Relaxed surfaces of MoB (Cmcm)

Miller indices refer to the conventional cell with roughly a = 3.2 Å, b = 8.5 Å, c = 3.1 Å. A slab's termination, or an adsorbate's site, needn't be the most stable one. Unless it was free, the lattice is the bulk crystal's, which may come from another functional.

A (111) slab (8 B and 8 Mo atoms), relaxed in RPBE:
16
Lattice="4.4375 0 0 -1.134 4.4202 0 0 0 21.8388" pbc="T T F"
B 2.832 4.303 7.35
Mo 1.735 0.481 7.648
B 1.762 2.925 7.703
Mo -0.484 2.253 7.961
B 0.64 3.669 9.461
Mo 2.838 4.36 9.681
Mo 1.783 1.69 10.047
B -0.444 2.388 10.214
B 2.908 3.113 11.625
Mo 0.682 3.811 11.791
Mo 4.064 1.141 12.158
B 1.825 1.832 12.378
Mo 2.949 3.248 13.878
B 0.703 2.576 14.136
Mo 1.864 0.599 14.19
B 4.071 1.198 14.489

A (111) slab with CO added as an adsorbate (16 B, 1 C, 16 Mo and 1 O atoms), relaxed in RPBE with the first 16 atoms held:
34
Lattice="3.3035 4.4202 0 -5.5714 4.4202 0 0 0 21.8388" pbc="T T F"
B -1.606 4.303 6.1
B 2.832 4.303 6.1
Mo -3.837 4.902 6.398
Mo 0.601 4.902 6.398
B -2.676 2.925 6.453
B 1.762 2.925 6.453
Mo -0.484 2.253 6.711
Mo -1.618 6.673 6.711
B -3.797 3.669 8.211
B 0.64 3.669 8.211
Mo -1.599 4.36 8.431
Mo 2.838 4.36 8.431
Mo -3.788 6.11 8.797
Mo 0.649 6.11 8.797
B -0.444 2.388 8.964
B -1.578 6.808 8.964
B -2.657 7.53 10.344
B -1.522 3.117 10.367
Mo 0.697 3.81 10.547
Mo -3.756 3.811 10.562
Mo -0.36 1.138 10.905
Mo -1.513 5.592 10.923
B 0.697 6.254 11.125
B -3.735 6.291 11.172
Mo -1.471 3.244 12.613
B 0.727 2.533 12.719
B -0.389 6.961 12.846
Mo -2.584 7.685 12.765
Mo -3.671 4.988 12.939
Mo 0.748 5.021 12.934
B -0.356 1.239 13.199
B -1.459 5.571 13.229
C -2.732 7.716 14.794
O -2.819 7.709 15.952
